Relaxed point defects in MgIn4ON4 (Cmc21)

Each is one defect in a periodic cell, named by the atoms that it adds and removes. Nearby atoms may have rearranged, and its site needn't be the most stable one. Unless it was free, the lattice is the bulk crystal's, which may come from another functional.

One interstitial N atom (In48Mg12N49O12, charge -2, atomic moments summing to 0.8 μB), loosely relaxed in r2SCAN+rVV10:
121
Lattice="10.5125 0 0 0 0 -11.2257 5.2563 15.0878 0" pbc="T T T"
In 3.506 2.043 -11.211
In 5.252 5.088 -11.153
In 8.76 5.143 -11.199
In 12.27 5.087 -11.157
Mg 3.504 7.977 -11.142
O 7.01 7.942 -9.174
O 10.517 7.94 -9.182
N 5.251 10.97 -9.167
N 8.762 10.982 -9.221
N 12.283 10.975 -9.179
N 3.506 2.085 -9.062
N 7.014 2.09 -9.078
N 10.51 2.091 -9.078
N 8.76 5.199 -9.073
O 3.506 7.942 -9.09
N 7.002 14.076 -9.084
N 10.519 14.075 -9.085
N 14.017 14.073 -9.114
N 5.256 5.206 -9.033
N 12.266 5.206 -9.037
In 7.026 9.994 -8.458
In 10.508 9.998 -8.479
In 5.251 13.006 -8.453
In 8.76 12.997 -8.456
In 12.271 13.007 -8.454
In 1.748 1.035 -8.424
In 5.265 1.033 -8.425
In 8.763 1.027 -8.431
In 3.504 4.158 -8.408
In 7.013 4.159 -8.425
In 10.509 4.16 -8.425
Mg 5.285 7.137 -8.351
Mg 8.765 7.132 -8.414
Mg 12.242 7.136 -8.356
In 3.508 9.994 -8.41
O 8.772 7.11 -6.391
N 6.995 9.931 -6.36
N 10.552 9.933 -6.386
N 1.752 1.032 -6.277
N 5.262 1.03 -6.277
N 8.764 1.033 -6.277
N 3.507 4.141 -6.257
N 7.003 4.131 -6.27
N 10.524 4.133 -6.27
O 5.272 7.164 -6.298
O 12.262 7.165 -6.303
N 3.513 9.895 -6.287
N 5.249 13.021 -6.302
N 8.762 12.992 -6.311
N 12.274 13.023 -6.302
In 5.271 10.939 -5.672
In 12.266 10.939 -5.677
In 7.02 14.047 -5.653
In 10.502 14.046 -5.654
In 3.508 2.078 -5.621
In 7.01 2.08 -5.611
In 10.517 2.083 -5.611
In 8.764 5.14 -5.59
Mg 3.511 7.977 -5.581
In 8.779 10.88 -5.579
In 14.018 14.061 -5.63
In 5.264 5.16 -5.546
In 12.264 5.161 -5.544
Mg 7.166 8.085 -5.424
Mg 10.392 8.084 -5.448
N 8.807 8.974 -4.179
N 3.506 2.002 -3.472
N 7.036 2.106 -3.461
N 10.478 2.117 -3.461
N 8.751 5.249 -3.463
O 3.499 7.891 -3.513
N 5.283 10.918 -3.509
N 12.232 10.912 -3.512
N 14.011 14.038 -3.475
N 6.945 14.138 -3.504
N 10.556 14.122 -3.503
N 1.8 5.096 -3.421
N 5.212 5.106 -3.422
O 10.785 7.699 -3.425
O 6.718 7.754 -3.407
N 8.742 11.265 -3.414
Mg 8.751 7.232 -2.863
In 7.106 9.865 -2.896
In 10.414 9.856 -2.906
In 5.273 12.97 -2.858
In 12.237 12.966 -2.862
In 8.761 1.007 -2.826
In 1.706 1.065 -2.815
In 5.298 1.051 -2.815
In 3.508 4.037 -2.806
In 7.025 4.185 -2.832
In 10.489 4.198 -2.833
In 3.505 9.935 -2.832
In 8.745 13.223 -2.802
Mg 5.124 7.008 -2.699
Mg 12.392 6.999 -2.703
N 1.739 1.034 -0.658
N 5.271 1.031 -0.658
N 8.762 1.016 -0.668
N 7.012 4.131 -0.666
N 10.507 4.134 -0.668
O 8.757 7.154 -0.719
N 3.506 9.862 -0.696
N 7.015 9.876 -0.731
N 10.506 9.875 -0.738
N 5.257 13.004 -0.7
N 12.259 13.004 -0.704
N 8.757 13.08 -0.657
N 3.505 4.091 -0.641
O 5.205 7.11 -0.638
O 12.314 7.11 -0.643
In 8.761 10.961 -0.172
In 5.271 10.916 -0.109
In 12.253 10.916 -0.118
In 7.023 2.079 -0.004
In 10.5 2.082 -0.005
Mg 6.997 7.973 -0.026
Mg 10.521 7.97 -0.033
In 14.014 14.037 -0.047
In 6.984 14.064 -0.007
In 10.533 14.061 -0.009

One interstitial Mg atom (In48Mg13N48O12, charge +2), loosely relaxed in r2SCAN+rVV10:
121
Lattice="10.5125 0 0 0 0 -11.2257 5.2563 15.0878 0" pbc="T T T"
In 5.262 5.094 -11.22
In 8.764 5.077 -11.174
In 12.265 5.092 -11.218
Mg 3.508 7.965 -11.207
In 5.246 10.943 -11.199
In 8.761 10.947 -11.162
In 12.276 10.943 -11.2
Mg 7.011 7.957 -11.125
Mg 10.514 7.957 -11.125
N 3.506 2.062 -9.124
N 7.022 2.088 -9.108
N 10.503 2.089 -9.108
N 5.256 5.179 -9.1
N 8.762 5.226 -9.053
N 12.268 5.179 -9.099
O 3.506 7.945 -9.15
N 6.98 14.08 -9.133
N 10.538 14.08 -9.134
N 14.015 14.05 -9.084
O 7.002 7.937 -9.038
O 10.522 7.936 -9.039
N 5.265 10.943 -9.037
N 12.253 10.942 -9.038
N 8.759 10.988 -8.989
In 1.744 1.043 -8.471
In 5.269 1.043 -8.471
In 8.763 1.025 -8.459
In 3.507 4.119 -8.489
In 7.015 4.147 -8.467
In 10.51 4.147 -8.466
In 8.76 13.112 -8.505
Mg 5.206 7.081 -8.438
Mg 8.762 7.123 -8.351
Mg 12.318 7.082 -8.437
In 3.504 9.96 -8.354
In 5.261 13.022 -8.431
In 12.258 13.021 -8.43
In 7.009 9.969 -8.318
In 10.511 9.969 -8.32
O 5.14 7.082 -6.383
O 12.38 7.083 -6.382
N 8.76 13.229 -6.352
N 8.763 1.002 -6.305
N 1.727 1.056 -6.317
N 5.286 1.055 -6.317
N 3.506 4.076 -6.331
N 7.032 4.16 -6.304
N 10.492 4.161 -6.303
N 5.273 12.974 -6.276
N 12.247 12.973 -6.276
O 8.758 7.275 -6.178
N 3.504 9.87 -6.222
N 7.121 9.844 -6.139
N 10.4 9.845 -6.142
In 8.761 11.257 -5.797
In 3.507 2.034 -5.654
In 7.035 2.086 -5.654
In 10.492 2.087 -5.653
Mg 6.773 7.852 -5.728
Mg 10.747 7.854 -5.726
In 14.016 14.036 -5.651
In 1.78 5.041 -5.6
In 5.234 5.04 -5.6
Mg 3.505 7.948 -5.56
In 5.274 10.923 -5.608
In 12.247 10.922 -5.607
In 6.953 14.129 -5.625
In 10.568 14.128 -5.624
In 8.762 5.133 -5.54
Mg 8.757 8.937 -4.694
O 7.169 8.025 -3.614
O 10.342 8.029 -3.617
N 8.759 10.852 -3.582
N 3.507 2.096 -3.504
N 7.008 2.071 -3.504
N 10.519 2.071 -3.504
N 5.274 5.231 -3.481
N 12.252 5.23 -3.482
O 3.507 7.95 -3.49
N 5.247 10.968 -3.46
N 12.272 10.966 -3.459
N 7.015 14.046 -3.477
N 10.506 14.045 -3.477
N 14.016 14.068 -3.5
N 8.762 5.179 -3.427
In 3.508 4.165 -2.86
In 1.764 1.034 -2.845
In 5.252 1.034 -2.846
In 8.764 1.032 -2.844
In 7 4.12 -2.842
In 10.526 4.121 -2.843
Mg 5.278 7.129 -2.767
Mg 12.264 7.123 -2.76
In 5.24 13.038 -2.809
In 8.761 12.984 -2.839
In 12.281 13.037 -2.81
In 3.505 9.988 -2.735
In 6.966 10.056 -2.661
In 10.553 10.053 -2.662
Mg 8.762 7.024 -2.642
N 1.755 1.018 -0.699
N 5.26 1.018 -0.7
N 8.764 1.005 -0.691
N 3.507 4.125 -0.71
N 7.016 4.114 -0.69
N 10.511 4.114 -0.691
O 5.287 7.157 -0.708
O 12.241 7.155 -0.707
N 5.25 12.987 -0.663
N 8.76 12.971 -0.685
N 12.271 12.986 -0.664
O 8.763 7.142 -0.635
N 3.505 9.889 -0.616
N 7.017 9.881 -0.571
N 10.505 9.88 -0.571
In 7.002 14.059 -0.059
In 10.519 14.059 -0.06
In 3.508 2.061 -0.047
In 7.014 2.054 -0.032
In 10.513 2.054 -0.032
In 14.016 14.053 -0.012

One interstitial In atom (In49Mg12N48O12, charge +3), loosely relaxed in r2SCAN+rVV10:
121
Lattice="10.5125 0 0 0 0 -11.2257 5.2563 15.0878 0" pbc="T T T"
In 5.26 5.083 -11.22
In 8.764 5.057 -11.163
In 12.267 5.082 -11.219
Mg 3.507 7.962 -11.196
In 5.228 10.952 -11.162
In 12.291 10.951 -11.163
Mg 7.005 7.943 -11.106
Mg 10.522 7.944 -11.104
In 8.76 10.969 -11.123
N 3.505 2.052 -9.126
N 7.025 2.085 -9.111
N 10.498 2.085 -9.11
N 5.254 5.165 -9.105
N 12.269 5.166 -9.104
O 3.506 7.947 -9.146
N 14.014 14.045 -9.074
N 6.966 14.084 -9.132
N 10.55 14.085 -9.133
N 8.761 5.208 -9.049
O 6.999 7.927 -9.015
O 10.526 7.928 -9.015
N 5.256 10.94 -9.001
N 12.26 10.94 -9.002
N 8.759 11.009 -8.939
In 1.739 1.049 -8.472
In 5.274 1.05 -8.472
In 8.762 1.025 -8.457
In 3.506 4.107 -8.492
In 7.011 4.138 -8.467
In 10.513 4.138 -8.467
In 8.76 13.156 -8.519
Mg 5.191 7.061 -8.448
Mg 8.763 7.101 -8.378
Mg 12.332 7.061 -8.446
In 5.258 13.026 -8.417
In 12.26 13.026 -8.417
In 3.503 9.943 -8.324
In 7.006 9.963 -8.342
In 10.513 9.962 -8.34
O 5.102 7.054 -6.402
O 12.419 7.055 -6.399
N 8.759 13.311 -6.363
N 8.763 0.996 -6.303
N 1.72 1.063 -6.32
N 5.292 1.064 -6.32
N 3.506 4.056 -6.337
N 7.027 4.155 -6.306
N 10.497 4.155 -6.305
N 5.275 12.966 -6.264
N 12.243 12.966 -6.264
O 8.762 7.231 -6.208
N 3.503 9.857 -6.191
N 7.125 9.846 -6.138
N 10.394 9.845 -6.136
In 8.76 11.356 -5.86
Mg 6.715 7.811 -5.771
Mg 10.807 7.812 -5.763
In 3.507 2.022 -5.655
In 7.038 2.084 -5.651
In 10.488 2.084 -5.652
In 1.789 5.015 -5.597
In 5.224 5.015 -5.598
In 5.26 10.931 -5.583
In 12.26 10.931 -5.583
In 14.015 14.037 -5.644
In 6.93 14.153 -5.613
In 10.587 14.153 -5.613
In 8.763 5.088 -5.535
Mg 3.505 7.93 -5.54
In 8.757 8.978 -4.726
O 7.125 8.01 -3.553
O 10.393 8.008 -3.555
N 3.506 2.089 -3.506
N 7.011 2.076 -3.504
N 10.515 2.075 -3.504
N 5.271 5.229 -3.483
N 12.254 5.228 -3.483
O 3.507 7.948 -3.474
N 8.759 10.871 -3.544
N 7.005 14.052 -3.469
N 10.513 14.052 -3.469
N 14.015 14.069 -3.496
N 8.763 5.184 -3.429
N 5.247 10.969 -3.441
N 12.273 10.968 -3.441
In 3.507 4.155 -2.86
In 1.758 1.047 -2.84
In 5.257 1.048 -2.841
In 8.764 1.036 -2.84
In 6.998 4.123 -2.841
In 10.528 4.121 -2.842
In 5.234 13.046 -2.795
In 8.759 13.039 -2.815
In 12.285 13.046 -2.796
Mg 5.251 7.112 -2.741
Mg 12.285 7.109 -2.737
In 3.504 9.983 -2.716
Mg 8.771 6.991 -2.581
In 6.938 10.089 -2.576
In 10.582 10.089 -2.578
N 1.752 1.019 -0.698
N 5.261 1.02 -0.699
N 8.763 1.002 -0.69
N 3.506 4.119 -0.715
N 7.016 4.113 -0.693
N 10.51 4.112 -0.693
O 5.284 7.155 -0.693
O 12.243 7.154 -0.692
N 5.246 12.982 -0.651
N 8.759 12.978 -0.669
N 12.272 12.981 -0.652
O 8.764 7.14 -0.597
N 3.504 9.887 -0.6
N 7.016 9.887 -0.502
N 10.504 9.886 -0.504
In 6.991 14.067 -0.054
In 10.527 14.067 -0.055
In 3.507 2.058 -0.046
In 7.016 2.054 -0.032
In 10.511 2.053 -0.032
In 14.015 14.058 -0.001

One interstitial In atom (In49Mg12N48O12, charge +1), loosely relaxed in r2SCAN+rVV10:
121
Lattice="10.5125 0 0 0 0 -11.2257 5.2563 15.0878 0" pbc="T T T"
In 12.266 5.098 -11.217
In 5.242 5.001 -11.148
In 8.776 5 -11.145
Mg 3.393 8.019 -11.111
Mg 10.625 8.019 -11.109
N 3.493 2.043 -9.123
N 10.525 2.042 -9.124
N 7.009 2.055 -9.114
N 5.24 5.091 -9.052
N 12.265 5.194 -9.087
O 3.399 7.973 -9.113
O 10.619 7.973 -9.112
N 5.164 10.999 -9.102
N 8.85 10.999 -9.102
N 12.263 10.96 -9.1
N 7.006 14.021 -9.112
N 10.509 14.068 -9.109
N 14.017 14.067 -9.109
N 8.777 5.091 -9.048
O 7.007 7.9 -8.897
Mg 5.098 7.048 -8.613
Mg 8.919 7.049 -8.612
In 7.008 10.108 -8.616
In 1.754 0.983 -8.471
In 5.256 1.02 -8.461
In 8.763 1.02 -8.461
In 3.465 4.082 -8.455
In 10.553 4.081 -8.456
In 12.264 13.021 -8.467
In 7.008 4.093 -8.434
In 5.239 13.031 -8.41
In 8.775 13.032 -8.412
Mg 12.265 7.093 -8.332
In 3.479 9.983 -8.323
In 10.537 9.983 -8.322
Mg 7.006 7.921 -6.734
O 5.089 7.093 -6.586
O 8.923 7.093 -6.583
N 7.009 9.914 -6.467
N 1.754 0.988 -6.316
N 5.257 1.005 -6.307
N 8.762 1.005 -6.307
N 3.473 4.078 -6.294
N 7.007 4.108 -6.272
N 10.545 4.076 -6.295
O 12.264 7.134 -6.278
N 5.252 12.973 -6.262
N 8.761 12.973 -6.263
N 12.262 13.006 -6.316
N 3.499 9.884 -6.202
N 10.515 9.883 -6.201
In 5.209 5.112 -5.712
In 8.809 5.108 -5.715
In 5.309 10.883 -5.655
In 8.707 10.884 -5.654
In 10.514 14.037 -5.653
In 14.011 14.037 -5.653
In 3.5 2.022 -5.646
In 7.009 2.037 -5.648
In 10.52 2.02 -5.646
In 12.265 5.102 -5.581
Mg 3.51 7.955 -5.584
Mg 10.505 7.954 -5.583
In 12.264 10.965 -5.632
In 7.007 14.031 -5.645
In 7.014 6.948 -4.261
N 3.517 2.105 -3.498
N 7.009 2.077 -3.497
N 10.503 2.104 -3.498
N 12.265 5.221 -3.459
N 8.705 5.349 -3.495
N 5.312 5.351 -3.494
O 3.501 7.938 -3.464
O 10.517 7.938 -3.463
N 5.31 10.928 -3.477
N 8.706 10.926 -3.476
N 12.264 10.998 -3.483
N 7.008 14.086 -3.496
N 10.512 14.065 -3.501
N 14.014 14.067 -3.501
In 7.009 4.108 -2.852
In 3.52 4.166 -2.882
In 10.497 4.166 -2.882
In 5.259 13.022 -2.864
In 8.755 13.02 -2.863
In 1.754 1.047 -2.844
In 5.252 1.021 -2.846
In 8.768 1.022 -2.846
Mg 12.266 7.135 -2.77
In 3.503 10.01 -2.808
In 10.514 10.009 -2.808
In 12.264 13.045 -2.812
In 7.008 10.035 -2.544
Mg 4.995 7.116 -2.373
Mg 9.026 7.114 -2.368
O 7.01 7.848 -2.346
N 1.754 0.996 -0.698
N 5.257 1.023 -0.7
N 8.761 1.023 -0.699
N 3.497 4.106 -0.729
N 7.009 4.114 -0.71
N 10.521 4.106 -0.727
O 12.265 7.137 -0.712
N 3.491 9.878 -0.687
N 10.525 9.877 -0.686
N 5.242 13.025 -0.716
N 8.771 13.024 -0.716
N 12.263 13.014 -0.665
O 5.117 7.102 -0.389
O 8.901 7.102 -0.385
N 7.007 9.978 -0.395
Mg 7.009 7.948 -0.107
In 3.496 2.044 -0.049
In 7.01 2.042 -0.035
In 10.525 2.043 -0.05
In 12.264 10.949 -0.036
In 5.173 10.997 -0.013
In 8.841 10.996 -0.013
In 7.007 14.029 -0.043
In 10.507 14.066 -0.032
In 14.019 14.066 -0.033

One interstitial In atom (In49Mg12N48O12, charge +2, atomic moments summing to 0.7 μB), loosely relaxed in r2SCAN+rVV10:
121
Lattice="10.5125 0 0 0 0 -11.2257 5.2563 15.0878 0" pbc="T T T"
In 12.266 5.11 -11.218
In 5.244 5.026 -11.137
In 8.776 5.025 -11.136
Mg 3.412 8.018 -11.1
Mg 10.605 8.018 -11.098
N 3.495 2.043 -9.129
N 10.524 2.043 -9.129
N 7.009 2.053 -9.111
N 12.266 5.198 -9.092
O 3.428 7.954 -9.095
O 10.59 7.955 -9.094
N 5.181 10.995 -9.103
N 8.831 10.996 -9.104
N 12.261 10.958 -9.099
N 7.006 14.027 -9.118
N 10.514 14.066 -9.113
N 14.012 14.066 -9.114
N 5.239 5.109 -9.036
N 8.78 5.11 -9.035
O 7.009 7.907 -8.807
Mg 5.117 7.054 -8.551
In 7.007 10.122 -8.559
In 1.754 0.983 -8.475
In 5.255 1.015 -8.464
In 8.765 1.014 -8.463
In 3.459 4.078 -8.475
In 7.01 4.089 -8.452
In 10.56 4.078 -8.477
Mg 8.9 7.054 -8.55
In 12.263 13.018 -8.461
In 5.238 13.037 -8.424
In 8.776 13.038 -8.423
Mg 12.265 7.099 -8.336
In 3.482 9.986 -8.335
In 10.531 9.986 -8.334
Mg 7.007 7.955 -6.71
O 5.158 7.085 -6.477
O 8.856 7.084 -6.473
N 7.007 9.921 -6.398
N 1.754 0.98 -6.319
N 5.256 1.002 -6.309
N 8.765 1.002 -6.309
N 3.45 4.06 -6.312
N 7.011 4.09 -6.285
N 10.572 4.059 -6.313
O 12.264 7.132 -6.278
N 5.251 12.979 -6.277
N 8.761 12.979 -6.277
N 12.263 12.996 -6.31
N 3.5 9.871 -6.218
N 10.511 9.872 -6.217
In 3.496 2.006 -5.652
In 7.011 2.016 -5.652
In 10.526 2.005 -5.652
In 5.191 5.037 -5.742
In 8.832 5.035 -5.741
In 5.282 10.902 -5.651
In 7.006 14.023 -5.652
In 10.514 14.031 -5.656
In 14.011 14.031 -5.656
In 12.267 5.108 -5.585
Mg 3.503 7.96 -5.56
Mg 10.514 7.961 -5.558
In 8.729 10.903 -5.649
In 12.263 10.949 -5.639
In 7.012 6.752 -4.254
N 3.522 2.119 -3.504
N 7.009 2.067 -3.501
N 10.497 2.118 -3.503
N 12.266 5.236 -3.461
N 5.352 5.36 -3.516
N 8.669 5.36 -3.514
O 3.492 7.946 -3.457
O 10.527 7.946 -3.456
N 5.284 10.946 -3.482
N 8.728 10.945 -3.48
N 12.263 10.994 -3.49
N 7.007 14.093 -3.501
N 10.512 14.068 -3.505
N 14.014 14.068 -3.505
In 1.754 1.052 -2.852
In 3.507 4.165 -2.877
In 10.513 4.165 -2.876
In 5.258 13.034 -2.855
In 8.757 13.034 -2.855
In 5.248 1.015 -2.848
In 8.771 1.015 -2.848
In 7.01 4.063 -2.812
Mg 12.265 7.15 -2.754
In 3.496 10.022 -2.787
In 10.52 10.022 -2.786
In 12.264 13.042 -2.822
In 7.006 10.075 -2.601
O 7.01 7.868 -2.513
Mg 4.988 7.141 -2.399
Mg 9.031 7.141 -2.395
N 1.753 1.013 -0.709
N 5.256 1.026 -0.703
N 8.762 1.025 -0.703
N 3.507 4.125 -0.732
N 7.01 4.119 -0.684
N 10.513 4.124 -0.73
O 12.265 7.152 -0.696
N 3.493 9.88 -0.667
N 10.519 9.88 -0.667
N 5.246 13.026 -0.708
N 8.767 13.026 -0.709
N 12.263 13.013 -0.676
N 7.006 9.964 -0.465
O 5.144 7.12 -0.433
O 8.873 7.119 -0.431
Mg 7.009 7.96 -0.153
In 3.498 2.05 -0.053
In 10.521 2.049 -0.053
In 7.009 2.032 -0.028
In 5.19 10.992 -0.019
In 8.822 10.992 -0.019
In 12.263 10.954 -0.032
In 7.007 14.043 -0.046
In 10.51 14.064 -0.036
In 14.016 14.064 -0.036

O in place of one N atom (In48Mg12N47O13, charge +1), loosely relaxed in r2SCAN+rVV10:
120
Lattice="10.5125 0 0 0 0 -11.2257 5.2563 15.0878 0" pbc="T T T"
In 8.777 5.125 -11.193
In 12.252 5.125 -11.193
Mg 3.493 7.985 -11.175
Mg 7.022 7.984 -11.177
Mg 10.514 7.985 -11.185
N 3.525 2.088 -9.092
N 6.993 2.088 -9.091
N 10.515 2.097 -9.088
O 5.258 5.199 -9.077
N 8.75 5.219 -9.063
N 12.276 5.219 -9.063
O 3.524 7.907 -9.107
O 6.992 7.906 -9.107
O 10.514 7.934 -9.112
N 5.257 10.964 -9.11
N 8.754 10.955 -9.11
N 12.27 10.955 -9.11
N 7.009 14.075 -9.105
N 10.511 14.061 -9.104
N 14.013 14.075 -9.104
In 1.752 1.03 -8.443
In 5.259 1.008 -8.428
In 8.766 1.03 -8.443
In 3.443 4.108 -8.426
In 7.07 4.108 -8.426
In 10.513 4.156 -8.44
Mg 5.256 7.109 -8.372
Mg 8.763 7.132 -8.361
Mg 12.26 7.132 -8.36
In 3.511 9.975 -8.393
In 7.003 9.974 -8.393
In 10.513 9.984 -8.395
In 5.256 13.024 -8.448
In 8.755 13.015 -8.447
In 12.268 13.014 -8.447
N 1.759 1.032 -6.292
N 5.26 1.022 -6.279
N 8.761 1.032 -6.291
N 3.524 4.14 -6.292
N 6.994 4.139 -6.292
N 10.515 4.134 -6.285
O 5.258 7.122 -6.319
O 8.76 7.149 -6.296
O 12.267 7.149 -6.297
N 3.508 9.881 -6.271
N 7.004 9.881 -6.27
N 10.512 9.886 -6.271
N 5.255 13.014 -6.297
N 8.757 13.007 -6.297
N 12.266 13.007 -6.296
In 5.256 10.948 -5.656
In 8.758 10.94 -5.657
In 12.267 10.94 -5.656
In 3.51 2.066 -5.621
In 7.01 2.065 -5.62
In 10.517 2.068 -5.629
In 8.762 5.118 -5.566
In 12.268 5.119 -5.567
Mg 3.507 7.975 -5.57
Mg 7.006 7.974 -5.57
Mg 10.513 7.98 -5.566
In 10.511 14.046 -5.641
In 7.009 14.059 -5.645
In 14.015 14.059 -5.645
In 5.259 5.114 -5.52
N 3.506 2.089 -3.47
N 7.011 2.088 -3.47
N 10.515 2.087 -3.479
O 3.511 7.937 -3.498
O 7.002 7.937 -3.497
O 10.513 7.938 -3.498
N 5.255 10.968 -3.497
N 8.759 10.965 -3.497
N 12.265 10.964 -3.497
N 7.008 14.072 -3.492
N 10.511 14.066 -3.489
N 14.014 14.072 -3.492
N 5.257 5.203 -3.397
N 8.757 5.205 -3.441
N 12.269 5.205 -3.442
In 1.752 1.028 -2.833
In 5.259 1.024 -2.836
In 8.767 1.028 -2.832
In 3.493 4.141 -2.817
In 7.02 4.14 -2.816
In 10.513 4.146 -2.838
Mg 8.761 7.127 -2.764
Mg 12.266 7.127 -2.764
In 3.505 9.986 -2.783
In 7.008 9.986 -2.784
In 10.513 9.984 -2.783
In 5.255 13.025 -2.837
In 8.758 13.021 -2.835
In 12.265 13.021 -2.835
Mg 5.257 7.136 -2.749
N 1.752 1.024 -0.677
N 5.26 1.018 -0.681
N 8.767 1.024 -0.676
N 10.514 4.127 -0.675
O 8.761 7.153 -0.687
O 12.266 7.153 -0.688
N 3.507 9.884 -0.657
N 7.006 9.883 -0.657
N 10.512 9.89 -0.658
N 5.255 13.008 -0.684
N 8.757 13.008 -0.683
N 12.266 13.008 -0.683
N 3.499 4.123 -0.636
N 7.017 4.123 -0.635
O 5.257 7.14 -0.649
In 3.508 2.045 -0.019
In 7.012 2.044 -0.019
In 10.517 2.066 -0.016
In 5.257 5.106 -0.047
In 5.256 10.945 -0.045
In 8.759 10.943 -0.045
In 12.266 10.943 -0.045
In 10.512 14.047 -0.033
In 7.006 14.053 -0.034
In 14.017 14.053 -0.033

O in place of one Mg atom (In48Mg11N48O13, charge -2), loosely relaxed in r2SCAN+rVV10:
120
Lattice="10.5125 0 0 0 0 -11.2257 5.2563 15.0878 0" pbc="T T T"
Mg 3.514 7.98 -11.207
Mg 7.003 7.98 -11.207
O 10.503 9.011 -10.734
N 3.511 2.059 -9.09
N 7.005 2.058 -9.09
N 10.513 2.098 -9.093
N 5.257 5.198 -9.09
N 8.737 5.199 -9.115
N 12.29 5.198 -9.115
O 3.519 7.943 -9.106
O 6.996 7.943 -9.107
N 5.256 10.97 -9.08
N 8.728 10.992 -9.093
N 12.294 10.99 -9.094
N 7.006 14.077 -9.079
N 10.51 14.051 -9.075
N 14.013 14.075 -9.079
In 10.511 9.849 -8.603
In 3.51 4.136 -8.488
In 7.006 4.136 -8.488
In 10.514 4.197 -8.507
In 1.746 1.043 -8.437
In 5.258 1.014 -8.433
In 8.769 1.041 -8.436
Mg 5.257 7.11 -8.401
In 3.499 9.976 -8.372
In 7.014 9.976 -8.373
In 5.255 13.024 -8.427
In 8.756 13.009 -8.405
In 12.263 13.007 -8.405
Mg 8.706 7.073 -8.32
Mg 12.323 7.071 -8.319
O 10.515 7.778 -8.169
N 10.51 9.979 -6.365
N 1.75 1.024 -6.282
N 5.258 0.995 -6.281
N 8.766 1.023 -6.282
N 3.525 4.089 -6.324
N 6.989 4.088 -6.324
N 10.513 4.127 -6.342
O 5.257 7.135 -6.34
O 8.603 7.088 -6.258
O 12.424 7.087 -6.257
N 5.256 13.019 -6.276
N 8.747 13.008 -6.254
N 12.277 13.007 -6.254
N 3.507 9.9 -6.247
N 7.003 9.9 -6.248
Mg 10.514 7.956 -6.004
In 3.515 2.056 -5.628
In 7.003 2.056 -5.628
In 10.515 2.086 -5.639
In 1.771 5.073 -5.605
In 5.258 5.103 -5.593
In 8.743 5.074 -5.605
Mg 3.557 7.976 -5.578
Mg 6.957 7.977 -5.578
In 8.79 10.916 -5.632
In 12.231 10.915 -5.632
In 5.256 10.953 -5.632
In 10.512 14.036 -5.623
In 7.005 14.062 -5.62
In 14.018 14.061 -5.621
O 3.566 7.948 -3.556
O 6.949 7.949 -3.557
O 10.514 7.872 -3.628
N 3.514 2.06 -3.477
N 7.001 2.059 -3.477
N 10.514 2.064 -3.485
N 8.751 5.125 -3.502
N 12.273 5.126 -3.501
N 5.256 5.19 -3.464
N 5.254 10.967 -3.474
N 10.512 14.044 -3.471
N 7.011 14.054 -3.467
N 14.012 14.054 -3.467
N 8.794 10.916 -3.447
N 12.227 10.915 -3.446
Mg 8.721 7.07 -2.888
Mg 12.306 7.07 -2.887
In 1.756 1.026 -2.826
In 5.258 1.006 -2.816
In 8.761 1.025 -2.826
In 3.509 4.135 -2.817
In 7.004 4.134 -2.817
In 10.512 4.142 -2.842
In 3.502 9.95 -2.778
In 7.009 9.95 -2.778
In 5.255 13.013 -2.806
In 8.764 12.984 -2.823
In 12.259 12.983 -2.823
Mg 5.258 7.104 -2.738
In 10.511 9.803 -2.73
O 8.346 6.996 -0.972
O 12.681 6.997 -0.969
N 1.74 1.043 -0.673
N 5.258 0.999 -0.665
N 8.776 1.042 -0.673
N 3.513 4.089 -0.669
N 7.002 4.089 -0.669
N 10.513 4.164 -0.685
O 5.258 7.167 -0.677
N 3.527 9.907 -0.652
N 6.984 9.907 -0.652
N 5.255 13.026 -0.654
N 12.279 13.049 -0.673
N 8.742 13.051 -0.674
N 10.511 10.028 -0.539
In 3.511 2.064 -0.017
In 7.006 2.064 -0.017
In 10.514 2.123 -0.019
In 5.258 5.129 0
In 8.754 5.214 -0.033
In 12.273 5.214 -0.034
In 5.255 10.956 -0.013
In 8.681 10.995 -0.008
In 12.341 10.994 -0.009
In 10.511 14.046 -0.003
In 6.999 14.09 -0.008
In 14.023 14.089 -0.007
